Relaxed structures from a DFT study of an adlayer of CH3 on Mo(111)

They can include metastable forms and reference structures, such as a clean host or a free molecule. Learned potentials proposed many of the starting structures, and made any amorphous part.

A slab (C7H21Mo84), relaxed in rev-vdW-DF2 with the first 42 atoms held:
112
Lattice="11.7814 0 0 -5.8907 10.203 0 0 0 27.5" pbc="T T F"
Mo 9.257 0.486 6
Mo 1.683 1.943 6
Mo 5.891 3.401 6
Mo -1.683 4.859 6
Mo 2.525 6.316 6
Mo 6.732 7.774 6
Mo -0.841 9.231 6
Mo 6.732 0.972 6.909
Mo -0.841 2.429 6.909
Mo 3.366 3.887 6.909
Mo 7.574 5.344 6.909
Mo 0 6.802 6.909
Mo 4.208 8.26 6.909
Mo -3.366 9.717 6.909
Mo 0 0 7.818
Mo 4.208 1.458 7.818
Mo 8.415 2.915 7.818
Mo 0.842 4.373 7.818
Mo 5.049 5.83 7.818
Mo -2.525 7.288 7.818
Mo 1.683 8.745 7.818
Mo 9.257 0.486 8.727
Mo 1.683 1.943 8.727
Mo 5.891 3.401 8.727
Mo -1.683 4.859 8.727
Mo 2.525 6.316 8.727
Mo 6.732 7.774 8.727
Mo -0.841 9.231 8.727
Mo 6.732 0.972 9.636
Mo -0.841 2.429 9.636
Mo 3.366 3.887 9.636
Mo 7.574 5.344 9.636
Mo 0 6.802 9.636
Mo 4.208 8.26 9.636
Mo -3.366 9.717 9.636
Mo 0 0 10.545
Mo 4.208 1.458 10.545
Mo 8.415 2.915 10.545
Mo 0.842 4.373 10.545
Mo 5.049 5.83 10.545
Mo -2.525 7.288 10.545
Mo 1.683 8.745 10.545
Mo 9.257 0.481 11.464
Mo 1.681 1.943 11.471
Mo 5.888 3.403 11.466
Mo -1.685 4.861 11.469
Mo 2.521 6.315 11.472
Mo 6.734 7.774 11.475
Mo -0.845 9.225 11.473
Mo 6.71 0.964 12.339
Mo -0.852 2.434 12.327
Mo 3.359 3.893 12.34
Mo 7.571 5.339 12.34
Mo 4.216 8.252 12.342
Mo 0.004 6.813 12.356
Mo -3.367 9.697 12.379
Mo 4.194 1.459 13.315
Mo 8.402 2.904 13.321
Mo 0.838 4.383 13.336
Mo 5.048 5.828 13.339
Mo -2.519 7.274 13.349
Mo 1.687 8.748 13.331
Mo 5.89 10.198 13.329
Mo 9.257 0.468 14.165
Mo 1.703 1.944 14.173
Mo 5.895 3.414 14.182
Mo -1.704 4.859 14.181
Mo 2.509 6.299 14.198
Mo 6.72 7.777 14.21
Mo -0.852 9.225 14.233
Mo -0.854 2.437 15.049
Mo 6.7 0.967 15.066
Mo 3.36 3.886 15.087
Mo 7.568 5.323 15.087
Mo 0.022 6.817 15.103
Mo 4.219 8.246 15.086
Mo -3.349 9.71 15.125
Mo -0.012 0.063 15.791
Mo 4.167 1.474 15.825
Mo 8.388 2.841 15.79
Mo 0.754 4.344 15.829
Mo -2.547 7.207 15.846
Mo 1.733 8.758 15.828
Mo 5.038 5.826 15.861
C 7.46 0.855 17.198
C -0.094 2.251 17.193
C 4.062 3.713 17.227
C 7.328 6.024 17.225
C -0.509 6.21 17.205
C 3.668 7.697 17.214
H -3.31 9.455 17.339
C 3.209 0.196 17.401
H 0.397 1.283 17.522
H 0.75 2.942 17.504
H -0.299 5.149 17.547
H -1.592 6.252 17.539
H 6.3 6.385 17.54
H 3.878 6.629 17.529
H 2.578 7.718 17.533
H 2.058 10.089 17.524
H 8.279 1.557 17.551
H 4.551 2.749 17.566
H 4.883 4.423 17.551
H -3.879 6.94 17.567
H 6.641 1.008 17.921
H -0.89 2.415 17.941
H 0.026 6.845 17.934
H -1.761 10.063 17.919
H 3.244 3.878 17.952
H 7.589 5.235 17.953
H 4.195 8.322 17.957
H 2.638 0.858 18.076

A slab (C7H21Mo84), relaxed in rev-vdW-DF2 with the first 42 atoms held:
112
Lattice="11.7814 0 0 -5.8907 10.203 0 0 0 27.5" pbc="T T F"
Mo 9.257 0.486 6
Mo 1.683 1.943 6
Mo 5.891 3.401 6
Mo -1.683 4.859 6
Mo 2.525 6.316 6
Mo 6.732 7.774 6
Mo -0.841 9.231 6
Mo 6.732 0.972 6.909
Mo -0.841 2.429 6.909
Mo 3.366 3.887 6.909
Mo 7.574 5.344 6.909
Mo 0 6.802 6.909
Mo 4.208 8.26 6.909
Mo -3.366 9.717 6.909
Mo 0 0 7.818
Mo 4.208 1.458 7.818
Mo 8.415 2.915 7.818
Mo 0.842 4.373 7.818
Mo 5.049 5.83 7.818
Mo -2.525 7.288 7.818
Mo 1.683 8.745 7.818
Mo 9.257 0.486 8.727
Mo 1.683 1.943 8.727
Mo 5.891 3.401 8.727
Mo -1.683 4.859 8.727
Mo 2.525 6.316 8.727
Mo 6.732 7.774 8.727
Mo -0.841 9.231 8.727
Mo 6.732 0.972 9.636
Mo -0.841 2.429 9.636
Mo 3.366 3.887 9.636
Mo 7.574 5.344 9.636
Mo 0 6.802 9.636
Mo 4.208 8.26 9.636
Mo -3.366 9.717 9.636
Mo 0 0 10.545
Mo 4.208 1.458 10.545
Mo 8.415 2.915 10.545
Mo 0.842 4.373 10.545
Mo 5.049 5.83 10.545
Mo -2.525 7.288 10.545
Mo 1.683 8.745 10.545
Mo 9.261 0.471 11.458
Mo 1.677 1.942 11.474
Mo 5.873 3.405 11.458
Mo -1.673 4.875 11.463
Mo 2.523 6.31 11.475
Mo 6.73 7.771 11.477
Mo -0.844 9.228 11.472
Mo -0.847 2.428 12.334
Mo 7.578 5.343 12.338
Mo -3.38 9.707 12.346
Mo 6.725 0.967 12.359
Mo 3.348 3.891 12.353
Mo 0.006 6.804 12.357
Mo 4.211 8.231 12.353
Mo 8.421 2.926 13.222
Mo 4.175 1.456 13.323
Mo 0.83 4.378 13.342
Mo 5.05 5.808 13.34
Mo -2.531 7.287 13.344
Mo 1.693 8.728 13.325
Mo 5.882 10.195 13.328
Mo 9.246 0.514 14.16
Mo 1.692 1.933 14.183
Mo 5.907 3.398 14.167
Mo -1.712 4.842 14.182
Mo 6.718 7.788 14.201
Mo -0.861 9.205 14.186
Mo 2.516 6.288 14.25
Mo 6.724 0.987 15.005
Mo -0.888 2.428 15.083
Mo 3.355 3.86 15.106
Mo 7.592 5.303 15.095
Mo -0.009 6.823 15.101
Mo 4.211 8.233 15.088
Mo -3.368 9.716 15.097
Mo 11.702 0.042 15.816
Mo 4.269 1.432 15.819
Mo 0.757 4.34 15.826
Mo 5.09 5.771 15.83
Mo 1.713 8.82 15.784
Mo 8.361 2.863 15.871
Mo -2.546 7.291 15.864
C 0.026 2.248 17.178
C 4.168 3.656 17.192
C 7.261 6.124 17.189
C -0.524 6.192 17.194
C 3.874 9.053 17.169
C -2.611 9.634 17.21
H 0.57 1.289 17.447
H 0.887 2.938 17.449
H 4.12 0.132 17.531
H 4.696 2.692 17.502
H 4.997 4.362 17.507
H -0.354 5.115 17.513
H -1.606 6.26 17.532
H 6.243 6.535 17.483
H -3.939 7.055 17.477
H -2.115 8.67 17.537
H 2.862 9.486 17.462
H 4.487 9.949 17.5
H 0.04 6.795 17.927
H 4.085 8.28 17.928
H -3.415 9.806 17.948
H -0.726 2.392 17.968
C 8.381 2.84 18.031
H 3.378 3.8 17.951
H 7.511 5.379 17.959
H 8.733 1.867 18.415
H 7.37 3.026 18.434
H 9.063 3.635 18.386

A slab (C9H27Mo84), relaxed in rev-vdW-DF2 with the first 42 atoms held:
120
Lattice="11.7814 0 0 -5.8907 10.203 0 0 0 27.5" pbc="T T F"
Mo 9.257 0.486 6
Mo 1.683 1.943 6
Mo 5.891 3.401 6
Mo -1.683 4.859 6
Mo 2.525 6.316 6
Mo 6.732 7.774 6
Mo -0.841 9.231 6
Mo 6.732 0.972 6.909
Mo -0.841 2.429 6.909
Mo 3.366 3.887 6.909
Mo 7.574 5.344 6.909
Mo 0 6.802 6.909
Mo 4.208 8.26 6.909
Mo -3.366 9.717 6.909
Mo 0 0 7.818
Mo 4.208 1.458 7.818
Mo 8.415 2.915 7.818
Mo 0.842 4.373 7.818
Mo 5.049 5.83 7.818
Mo -2.525 7.288 7.818
Mo 1.683 8.745 7.818
Mo 9.257 0.486 8.727
Mo 1.683 1.943 8.727
Mo 5.891 3.401 8.727
Mo -1.683 4.859 8.727
Mo 2.525 6.316 8.727
Mo 6.732 7.774 8.727
Mo -0.841 9.231 8.727
Mo 6.732 0.972 9.636
Mo -0.841 2.429 9.636
Mo 3.366 3.887 9.636
Mo 7.574 5.344 9.636
Mo 0 6.802 9.636
Mo 4.208 8.26 9.636
Mo -3.366 9.717 9.636
Mo 0 0 10.545
Mo 4.208 1.458 10.545
Mo 8.415 2.915 10.545
Mo 0.842 4.373 10.545
Mo 5.049 5.83 10.545
Mo -2.525 7.288 10.545
Mo 1.683 8.745 10.545
Mo 9.254 0.482 11.479
Mo 1.672 1.943 11.463
Mo 5.9 3.396 11.456
Mo -1.685 4.856 11.465
Mo 2.514 6.315 11.464
Mo 6.736 7.781 11.46
Mo -0.843 9.221 11.457
Mo 7.564 5.34 12.339
Mo -0.003 6.797 12.333
Mo -3.364 9.713 12.339
Mo 6.724 0.956 12.368
Mo -0.848 2.428 12.371
Mo 3.381 3.878 12.358
Mo 4.214 8.254 12.364
Mo 4.2 1.453 13.25
Mo 8.398 2.918 13.311
Mo 0.841 4.37 13.312
Mo 5.045 5.823 13.251
Mo -2.541 7.286 13.326
Mo 1.672 8.735 13.319
Mo 5.893 10.191 13.319
Mo 9.249 0.48 14.199
Mo 1.69 1.921 14.192
Mo 5.861 3.393 14.21
Mo -1.683 4.869 14.156
Mo 2.539 6.319 14.19
Mo 6.703 7.721 14.173
Mo -0.884 9.259 14.175
Mo 6.718 0.969 15.115
Mo -0.856 2.41 15.087
Mo 3.36 3.872 15.104
Mo 7.552 5.343 15.093
Mo -0.026 6.796 15.055
Mo 4.182 8.239 15.115
Mo -3.373 9.709 15.097
Mo 0.022 0.005 15.81
Mo 8.382 2.933 15.795
Mo 0.897 4.371 15.784
Mo -2.532 7.273 15.838
Mo 1.659 8.701 15.811
Mo 4.181 1.433 15.874
Mo 5.076 5.803 15.873
C 8.473 5.128 17.163
C -0.23 7.501 17.193
C -3.971 9.036 17.176
H -0.78 2.639 17.317
H 4.378 8.432 17.327
H 6.81 0.747 17.39
C -0.399 1.572 17.355
C 7.427 1.688 17.371
C 2.41 4.182 17.368
H 9.011 4.167 17.437
H -2.447 5.814 17.429
H -3.819 7.941 17.435
C 3.25 8.514 17.359
H 3.493 3.98 17.514
H -1.253 7.877 17.51
H 0.362 8.405 17.537
H -5.065 9.074 17.477
H 2.228 5.173 17.831
H 8.376 1.408 17.872
H 0.555 1.647 17.905
H 0.025 6.713 17.923
H 3.06 9.483 17.861
H 10.642 1.05 17.992
C 4.136 1.33 18.028
H 6.873 2.392 18.012
H 1.892 3.4 17.956
H 7.726 5.271 17.956
C 5.311 5.879 18.02
H 2.951 7.695 18.033
H -3.445 9.603 17.957
H 4.576 0.387 18.396
H 3.093 1.403 18.38
H 5.655 4.887 18.367
H 6.026 6.645 18.364
H 4.707 2.173 18.455
H 4.33 6.081 18.48

A slab (C9H27Mo84), relaxed in rev-vdW-DF2 with the first 42 atoms held:
120
Lattice="11.7814 0 0 -5.8907 10.203 0 0 0 27.5" pbc="T T F"
Mo 9.257 0.486 6
Mo 1.683 1.943 6
Mo 5.891 3.401 6
Mo -1.683 4.859 6
Mo 2.525 6.316 6
Mo 6.732 7.774 6
Mo -0.841 9.231 6
Mo 6.732 0.972 6.909
Mo -0.841 2.429 6.909
Mo 3.366 3.887 6.909
Mo 7.574 5.344 6.909
Mo 0 6.802 6.909
Mo 4.208 8.26 6.909
Mo -3.366 9.717 6.909
Mo 0 0 7.818
Mo 4.208 1.458 7.818
Mo 8.415 2.915 7.818
Mo 0.842 4.373 7.818
Mo 5.049 5.83 7.818
Mo -2.525 7.288 7.818
Mo 1.683 8.745 7.818
Mo 9.257 0.486 8.727
Mo 1.683 1.943 8.727
Mo 5.891 3.401 8.727
Mo -1.683 4.859 8.727
Mo 2.525 6.316 8.727
Mo 6.732 7.774 8.727
Mo -0.841 9.231 8.727
Mo 6.732 0.972 9.636
Mo -0.841 2.429 9.636
Mo 3.366 3.887 9.636
Mo 7.574 5.344 9.636
Mo 0 6.802 9.636
Mo 4.208 8.26 9.636
Mo -3.366 9.717 9.636
Mo 0 0 10.545
Mo 4.208 1.458 10.545
Mo 8.415 2.915 10.545
Mo 0.842 4.373 10.545
Mo 5.049 5.83 10.545
Mo -2.525 7.288 10.545
Mo 1.683 8.745 10.545
Mo 9.251 0.479 11.475
Mo 1.673 1.94 11.463
Mo 5.896 3.399 11.455
Mo -1.686 4.86 11.463
Mo 2.511 6.315 11.465
Mo 6.739 7.785 11.464
Mo -0.841 9.217 11.466
Mo -0.85 2.422 12.325
Mo 7.562 5.344 12.339
Mo 0 6.79 12.347
Mo 4.211 8.247 12.34
Mo 6.717 0.954 12.366
Mo 3.374 3.88 12.353
Mo -3.362 9.715 12.35
Mo 5.045 5.827 13.247
Mo 4.203 1.456 13.252
Mo 8.392 2.918 13.299
Mo 0.835 4.362 13.324
Mo -2.531 7.294 13.339
Mo 1.678 8.724 13.336
Mo 5.89 10.194 13.337
Mo -1.681 4.866 14.149
Mo 9.239 0.49 14.166
Mo 1.691 1.922 14.18
Mo 5.854 3.399 14.214
Mo 2.533 6.313 14.209
Mo 6.706 7.743 14.175
Mo -0.859 9.248 14.19
Mo -0.876 2.417 15.035
Mo 6.723 0.976 15.119
Mo 3.345 3.886 15.103
Mo 7.553 5.353 15.089
Mo -0.01 6.771 15.086
Mo 4.211 8.246 15.095
Mo -3.367 9.73 15.112
Mo 8.375 2.938 15.784
Mo 0.864 4.269 15.831
Mo -2.525 7.266 15.843
Mo 1.671 8.721 15.82
Mo 5.861 10.184 15.845
Mo 4.173 1.423 15.873
Mo 5.067 5.837 15.868
C -0.324 2.258 17.206
C 8.478 5.132 17.159
C -0.206 7.514 17.204
C -3.981 9.013 17.158
C 3.854 9.035 17.183
H 3.617 4.232 17.298
H 6.767 0.793 17.407
C 7.416 1.711 17.385
C 2.492 4.208 17.365
H 9.033 4.18 17.422
H -2.458 5.833 17.441
H -3.826 7.916 17.413
H -5.082 9.025 17.442
H 0.285 1.36 17.541
H -1.219 7.915 17.512
H 2.81 9.348 17.509
H 4.374 9.998 17.464
H 0.32 3.069 17.637
H 0.408 8.407 17.552
H 2.244 5.193 17.811
H 8.339 1.409 17.919
H -1.219 2.267 17.852
H 7.724 5.257 17.948
H 0.035 6.727 17.941
H 4.153 8.301 17.944
C 4.113 1.296 18.026
H 6.866 2.445 17.998
C 5.332 6.015 18.01
H -3.472 9.574 17.954
H 2.307 3.409 18.097
H 6.071 6.767 18.329
H 4.582 0.377 18.414
H 3.066 1.339 18.371
H 4.65 2.171 18.434
H 5.63 5.028 18.411
H 4.349 6.269 18.445

A slab (C9H27Mo84), relaxed in rev-vdW-DF2 with the first 42 atoms held:
120
Lattice="11.7814 0 0 -5.8907 10.203 0 0 0 27.5" pbc="T T F"
Mo 9.257 0.486 6
Mo 1.683 1.943 6
Mo 5.891 3.401 6
Mo -1.683 4.859 6
Mo 2.525 6.316 6
Mo 6.732 7.774 6
Mo -0.841 9.231 6
Mo 6.732 0.972 6.909
Mo -0.841 2.429 6.909
Mo 3.366 3.887 6.909
Mo 7.574 5.344 6.909
Mo 0 6.802 6.909
Mo 4.208 8.26 6.909
Mo -3.366 9.717 6.909
Mo 0 0 7.818
Mo 4.208 1.458 7.818
Mo 8.415 2.915 7.818
Mo 0.842 4.373 7.818
Mo 5.049 5.83 7.818
Mo -2.525 7.288 7.818
Mo 1.683 8.745 7.818
Mo 9.257 0.486 8.727
Mo 1.683 1.943 8.727
Mo 5.891 3.401 8.727
Mo -1.683 4.859 8.727
Mo 2.525 6.316 8.727
Mo 6.732 7.774 8.727
Mo -0.841 9.231 8.727
Mo 6.732 0.972 9.636
Mo -0.841 2.429 9.636
Mo 3.366 3.887 9.636
Mo 7.574 5.344 9.636
Mo 0 6.802 9.636
Mo 4.208 8.26 9.636
Mo -3.366 9.717 9.636
Mo 0 0 10.545
Mo 4.208 1.458 10.545
Mo 8.415 2.915 10.545
Mo 0.842 4.373 10.545
Mo 5.049 5.83 10.545
Mo -2.525 7.288 10.545
Mo 1.683 8.745 10.545
Mo 9.256 0.485 11.484
Mo 1.674 1.932 11.454
Mo 5.902 3.397 11.459
Mo -1.699 4.86 11.46
Mo 2.519 6.326 11.458
Mo 6.74 7.784 11.461
Mo -0.841 9.215 11.46
Mo 7.575 5.342 12.342
Mo -0.004 6.798 12.343
Mo -3.366 9.709 12.343
Mo 6.729 0.954 12.365
Mo -0.849 2.43 12.366
Mo 3.365 3.881 12.353
Mo 4.216 8.258 12.365
Mo 4.205 1.437 13.234
Mo 0.821 4.373 13.236
Mo 5.055 5.839 13.237
Mo 8.409 2.919 13.32
Mo -2.532 7.281 13.337
Mo 1.672 8.734 13.322
Mo 5.891 10.197 13.323
Mo 9.246 0.479 14.206
Mo 1.669 1.937 14.189
Mo 5.882 3.389 14.186
Mo -1.637 4.859 14.179
Mo 2.52 6.313 14.186
Mo 6.702 7.718 14.175
Mo -0.883 9.265 14.176
Mo 3.356 3.878 15
Mo 6.713 0.979 15.113
Mo -0.83 2.421 15.113
Mo 7.546 5.339 15.093
Mo -0.007 6.777 15.095
Mo 4.187 8.233 15.116
Mo -3.368 9.72 15.096
Mo 0.026 0.007 15.811
Mo 8.367 2.936 15.807
Mo -2.536 7.281 15.838
Mo 1.664 8.695 15.811
Mo 4.134 1.512 15.858
Mo 0.917 4.379 15.861
Mo 5.008 5.736 15.861
C 8.417 5.156 17.177
C -0.286 7.623 17.179
C -3.968 9.058 17.178
H 6.708 0.765 17.347
H -1.011 2.538 17.343
H 4.378 8.341 17.339
C -0.529 1.516 17.361
C 7.345 1.698 17.36
H -2.494 5.831 17.449
H -3.816 7.967 17.448
H -1.304 8.041 17.45
C 3.25 8.43 17.359
H 8.919 4.187 17.488
H 0.304 8.542 17.489
H -5.058 9.106 17.49
H 10.525 0.887 17.912
H 8.259 1.392 17.907
H 7.649 5.332 17.945
H -0.055 6.871 17.947
H 3.066 9.375 17.907
H -3.433 9.636 17.946
C 3.917 1.617 17.997
H 0.37 1.659 17.981
H 6.77 2.404 17.982
C 1.125 4.532 17.997
C 5.027 5.492 17.999
H 2.931 7.58 17.985
H 2.856 1.62 18.297
H 5.556 4.572 18.295
H 1.652 5.452 18.295
H 4.413 0.731 18.436
H 4.398 2.529 18.388
H 1.679 3.663 18.388
H 0.109 4.539 18.438
H 3.997 5.449 18.392
H 5.546 6.364 18.441

A slab (C9H27Mo84), relaxed in rev-vdW-DF2 with the first 42 atoms held:
120
Lattice="11.7814 0 0 -5.8907 10.203 0 0 0 27.5" pbc="T T F"
Mo 9.257 0.486 6
Mo 1.683 1.943 6
Mo 5.891 3.401 6
Mo -1.683 4.859 6
Mo 2.525 6.316 6
Mo 6.732 7.774 6
Mo -0.841 9.231 6
Mo 6.732 0.972 6.909
Mo -0.841 2.429 6.909
Mo 3.366 3.887 6.909
Mo 7.574 5.344 6.909
Mo 0 6.802 6.909
Mo 4.208 8.26 6.909
Mo -3.366 9.717 6.909
Mo 0 0 7.818
Mo 4.208 1.458 7.818
Mo 8.415 2.915 7.818
Mo 0.842 4.373 7.818
Mo 5.049 5.83 7.818
Mo -2.525 7.288 7.818
Mo 1.683 8.745 7.818
Mo 9.257 0.486 8.727
Mo 1.683 1.943 8.727
Mo 5.891 3.401 8.727
Mo -1.683 4.859 8.727
Mo 2.525 6.316 8.727
Mo 6.732 7.774 8.727
Mo -0.841 9.231 8.727
Mo 6.732 0.972 9.636
Mo -0.841 2.429 9.636
Mo 3.366 3.887 9.636
Mo 7.574 5.344 9.636
Mo 0 6.802 9.636
Mo 4.208 8.26 9.636
Mo -3.366 9.717 9.636
Mo 0 0 10.545
Mo 4.208 1.458 10.545
Mo 8.415 2.915 10.545
Mo 0.842 4.373 10.545
Mo 5.049 5.83 10.545
Mo -2.525 7.288 10.545
Mo 1.683 8.745 10.545
Mo 9.251 0.479 11.475
Mo 1.673 1.939 11.463
Mo 5.896 3.399 11.455
Mo -1.686 4.86 11.463
Mo 2.511 6.315 11.465
Mo 6.739 7.785 11.464
Mo -0.842 9.217 11.466
Mo -0.85 2.422 12.324
Mo 7.562 5.344 12.338
Mo 0 6.79 12.346
Mo 4.211 8.247 12.34
Mo -3.362 9.715 12.35
Mo 6.717 0.954 12.366
Mo 3.374 3.88 12.353
Mo 5.044 5.827 13.247
Mo 4.203 1.455 13.252
Mo 8.392 2.918 13.299
Mo 0.836 4.362 13.324
Mo -2.532 7.294 13.34
Mo 1.678 8.723 13.336
Mo 5.89 10.193 13.337
Mo -1.682 4.865 14.149
Mo 9.239 0.49 14.165
Mo 1.691 1.921 14.18
Mo 5.855 3.398 14.213
Mo 2.533 6.312 14.209
Mo 6.706 7.742 14.175
Mo -0.86 9.247 14.19
Mo -0.876 2.417 15.034
Mo 6.724 0.975 15.119
Mo 3.345 3.885 15.104
Mo 7.552 5.351 15.089
Mo -0.01 6.769 15.086
Mo 4.211 8.245 15.095
Mo -3.367 9.73 15.112
Mo 8.376 2.937 15.784
Mo 0.863 4.269 15.832
Mo -2.526 7.265 15.843
Mo 1.67 8.72 15.821
Mo 5.86 10.185 15.845
Mo 4.175 1.419 15.873
Mo 5.067 5.836 15.867
C -0.33 2.262 17.206
C 8.476 5.13 17.16
C -0.207 7.507 17.205
C -3.984 9.013 17.156
C 3.855 9.036 17.182
H 3.618 4.207 17.297
H 6.773 0.787 17.4
C 7.422 1.705 17.381
C 2.493 4.193 17.364
H 9.03 4.178 17.423
H -2.459 5.83 17.442
H -3.831 7.916 17.411
H -5.086 9.026 17.44
H 0.283 1.367 17.541
H -1.221 7.904 17.515
H 2.811 9.347 17.509
H 4.373 9.999 17.462
H 0.308 3.078 17.64
H 0.406 8.401 17.553
H -1.227 2.267 17.849
H 2.254 5.175 17.82
H 8.346 1.4 17.911
H 7.721 5.255 17.948
H 0.037 6.719 17.94
H 4.156 8.303 17.943
C 4.124 1.28 18.026
H 6.873 2.434 18.001
C 5.325 6.014 18.01
H -3.476 9.573 17.954
H 2.302 3.389 18.089
H 6.061 6.766 18.335
H 4.592 0.355 18.403
H 3.078 1.32 18.375
H 4.665 2.148 18.442
H 5.623 5.026 18.409
H 4.339 6.265 18.44

A slab (C11H33Mo84), relaxed in rev-vdW-DF2 with the first 42 atoms held:
128
Lattice="11.7814 0 0 -5.8907 10.203 0 0 0 27.5" pbc="T T F"
Mo 9.257 0.486 6
Mo 1.683 1.943 6
Mo 5.891 3.401 6
Mo -1.683 4.859 6
Mo 2.525 6.316 6
Mo 6.732 7.774 6
Mo -0.841 9.231 6
Mo 6.732 0.972 6.909
Mo -0.841 2.429 6.909
Mo 3.366 3.887 6.909
Mo 7.574 5.344 6.909
Mo 0 6.802 6.909
Mo 4.208 8.26 6.909
Mo -3.366 9.717 6.909
Mo 0 0 7.818
Mo 4.208 1.458 7.818
Mo 8.415 2.915 7.818
Mo 0.842 4.373 7.818
Mo 5.049 5.83 7.818
Mo -2.525 7.288 7.818
Mo 1.683 8.745 7.818
Mo 9.257 0.486 8.727
Mo 1.683 1.943 8.727
Mo 5.891 3.401 8.727
Mo -1.683 4.859 8.727
Mo 2.525 6.316 8.727
Mo 6.732 7.774 8.727
Mo -0.841 9.231 8.727
Mo 6.732 0.972 9.636
Mo -0.841 2.429 9.636
Mo 3.366 3.887 9.636
Mo 7.574 5.344 9.636
Mo 0 6.802 9.636
Mo 4.208 8.26 9.636
Mo -3.366 9.717 9.636
Mo 0 0 10.545
Mo 4.208 1.458 10.545
Mo 8.415 2.915 10.545
Mo 0.842 4.373 10.545
Mo 5.049 5.83 10.545
Mo -2.525 7.288 10.545
Mo 1.683 8.745 10.545
Mo 9.248 0.475 11.46
Mo 1.677 1.953 11.46
Mo 5.889 3.398 11.452
Mo -1.688 4.854 11.457
Mo 2.525 6.313 11.452
Mo 6.739 7.772 11.461
Mo -0.845 9.231 11.453
Mo -0.002 6.797 12.298
Mo 6.736 0.982 12.36
Mo -0.846 2.405 12.356
Mo 3.379 3.868 12.359
Mo 7.553 5.332 12.359
Mo 4.225 8.258 12.355
Mo -3.381 9.725 12.354
Mo 4.199 1.464 13.266
Mo 8.399 2.9 13.265
Mo 0.835 4.356 13.306
Mo 5.055 5.82 13.268
Mo -2.546 7.286 13.3
Mo 1.685 8.745 13.306
Mo 5.884 10.201 13.263
Mo -1.719 4.806 14.134
Mo 2.565 6.307 14.131
Mo -0.878 9.263 14.134
Mo 9.266 0.493 14.218
Mo 1.676 1.91 14.215
Mo 5.879 3.389 14.232
Mo 6.701 7.776 14.212
Mo -0.012 6.792 14.958
Mo 6.741 0.926 15.108
Mo -0.845 2.446 15.119
Mo 3.318 3.873 15.105
Mo 7.578 5.36 15.109
Mo 4.171 8.239 15.113
Mo -3.363 9.69 15.115
Mo 0.833 4.411 15.81
Mo -2.515 7.265 15.797
Mo 1.638 8.708 15.813
Mo 4.177 1.482 15.87
Mo 8.378 2.871 15.871
Mo 5.071 5.814 15.873
Mo 5.877 10.194 15.86
H 6.175 0.989 17.192
H 3.673 4.323 17.192
C 2.573 4.599 17.25
H 7.827 4.85 17.205
C 0.057 6.797 17.196
H -1.054 2.364 17.302
C -0.267 3.168 17.337
C -3.201 5.695 17.264
H 4.383 8.159 17.285
C 3.289 8.423 17.332
C -3.04 8.834 17.331
H -3.31 9.925 17.308
C 0.615 10.108 17.259
H -2.253 5.209 17.533
H 2.555 5.665 17.509
H -0.291 9.551 17.532
H 0.309 5.82 17.665
H -0.903 7.079 17.677
H 0.795 7.494 17.655
H 0.542 2.709 17.921
H -0.753 3.953 17.938
H -3.852 8.377 17.91
H -2.114 8.825 17.931
H 3.278 9.371 17.886
C 0.015 0.024 18.018
C 3.867 1.822 17.996
C 8.247 2.436 17.997
C 5.529 5.963 17.992
H 2.882 7.622 17.97
H 2.275 4 18.125
H -3.593 6.249 18.13
H 1.289 10.166 18.128
H 6.228 6.775 18.243
H 8.601 1.428 18.259
H 2.82 2.034 18.259
H 10.869 0.481 18.4
H 0.876 0.6 18.395
H 7.212 2.553 18.364
H 4.497 2.652 18.36
H 5.948 5.01 18.361
H 5.974 9.196 18.405
H 4.181 0.903 18.518
H 8.878 3.176 18.516
H 4.577 6.142 18.517
